Relaxed point defects in KInH4 (Pnma)

Each is one defect in a periodic cell, named by the atoms that it adds and removes. Nearby atoms may have rearranged, and its site needn't be the most stable one. Unless it was free, the lattice is the bulk crystal's, which may come from another functional.

One In vacancy (H64In15K16, net moment 1 μB), relaxed in r2SCAN:
95
Lattice="0 11.8195 0 9.0751 5.9098 -7.5498 -18.1503 -23.639 0" pbc="T T T"
H -6.419 -13.373 -7.351
H -6.53 -7.364 -7.281
H 2.601 -1.599 -7.312
H 2.557 4.337 -7.341
H -3.608 -7.349 -6.977
H 5.495 4.276 -7.046
H -3.514 -1.652 -6.88
H 5.559 10.054 -6.831
K -7.471 -4.454 -6.388
K 1.646 1.39 -6.398
K -7.476 -10.39 -6.273
K 1.604 7.329 -6.321
H -9.785 -14.749 -6.182
H -9.939 -11.885 -6.238
H -9.857 -8.847 -6.232
In -5.166 -7.394 -6.161
H -9.795 -5.989 -6.164
In -5.119 -1.537 -6.164
H -0.783 -0.082 -6.213
H -0.745 2.949 -6.184
In 3.934 4.33 -6.237
H -0.788 5.821 -6.193
In 3.94 10.261 -6.169
H -0.711 -2.955 -6.144
In -9.675 -13.291 -5.177
H -5.277 -8.855 -5.159
H -5.249 -0.062 -5.188
H 3.772 2.931 -5.152
In -0.639 4.389 -5.151
H 3.83 5.784 -5.213
H 3.827 11.723 -5.17
In -9.698 -7.443 -5.145
H -5.28 -5.99 -5.073
K -2.928 -4.446 -5.092
H -5.323 -2.927 -5.069
In -0.592 -1.49 -5.149
H 3.701 8.87 -5.055
K -12.033 -16.234 -5.008
K -12.055 -10.365 -5.02
K -2.942 1.454 -4.975
H -8.059 -13.142 -4.493
H 0.985 -1.41 -4.376
H -8.141 -7.521 -4.334
H 0.917 4.433 -4.34
H -10.959 -13.339 -3.974
H -11.07 -7.439 -4.038
H -1.921 -1.51 -3.98
H -2.004 4.38 -4.024
H -7.411 -4.449 -3.709
H 1.938 1.527 -3.586
H 1.823 7.331 -3.558
H -7.063 -10.365 -3.489
H -9.986 -10.34 -3.291
H -0.982 1.394 -3.166
H -1.092 7.251 -3.105
H -10.267 -4.527 -2.982
H -3.545 -2.643 -2.739
K -6.222 -1.538 -2.551
K 2.904 4.437 -2.593
H -12.886 -11.789 -2.464
K -6.167 -7.326 -2.517
H -3.836 0.021 -2.466
K 2.914 10.283 -2.544
H -12.946 -17.701 -2.397
H -12.865 -14.829 -2.395
In -8.461 -10.348 -2.411
H -12.894 -8.92 -2.426
In -8.595 -4.466 -2.417
H -3.854 -3.238 -2.375
In 0.612 1.498 -2.43
In 0.513 7.354 -2.379
H -3.833 2.906 -2.344
In -13.086 -16.26 -1.368
H -8.375 -11.794 -1.378
In -12.992 -10.367 -1.404
H -8.363 -8.923 -1.356
H -8.337 -5.879 -1.37
H -8.385 -3.011 -1.418
H 0.817 0.088 -1.362
In -3.965 1.423 -1.371
H 0.703 2.944 -1.402
H 0.659 8.834 -1.408
H 0.709 5.963 -1.288
K -10.712 -13.316 -1.221
K -10.719 -7.376 -1.246
K -1.533 -1.327 -1.187
K -1.687 4.47 -1.22
H -14.706 -16.198 -0.674
H -14.522 -10.387 -0.541
H -5.513 1.366 -0.547
H -2.78 7.305 -0.508
H -11.602 -10.384 -0.315
H -2.591 1.338 -0.262
H -2.071 7.47 -0.279
H -11.806 -4.488 -0.16
